Relaxed crystal structures

CaMo2O4 (I-4m2), relaxed in r2SCAN:
{"group": "I-4m2", "cell": {"a": 6.773, "c": 7.119}, "sites": [["Ca", "2a", 0, 0, 0], ["Ca", "2c", 0, 0.5, 0.25], ["Mo", "8i", 0.237, 0, 0.3915], ["O", "8i", 0.1845, 0, 0.6842], ["O", "8i", 0.3169, 0, 0.1]]}

LiY5Mo2O12 (Cm), relaxed in r2SCAN+U:
{"group": "Cm", "cell": {"a": 12.3, "b": 5.904, "c": 7.319, "beta": 107.25}, "sites": [["Li", "2a", 0, 0, 0], ["Y", "2a", 0.1945, 0, 0.3533], ["Y", "2a", 0.2042, 0, 0.8721], ["Y", "2a", 0.5002, 0, 0.0246], ["Y", "2a", 0.7976, 0, 0.1574], ["Y", "2a", 0.8041, 0, 0.6699], ["Mo", "4b", 0.0003, 0.2663, 0.5223], ["O", "2a", 0.0007, 0, 0.33], ["O", "2a", 0.4946, 0, 0.7132], ["O", "2a", 0.5053, 0, 0.3201], ["O", "2a", 0.9995, 0, 0.7217], ["O", "4b", 0.1463, 0.2387, 0.082], ["O", "4b", 0.1682, 0.2338, 0.6043], ["O", "4b", 0.3319, 0.2644, 0.4227], ["O", "4b", 0.3536, 0.2618, 0.9468]]}
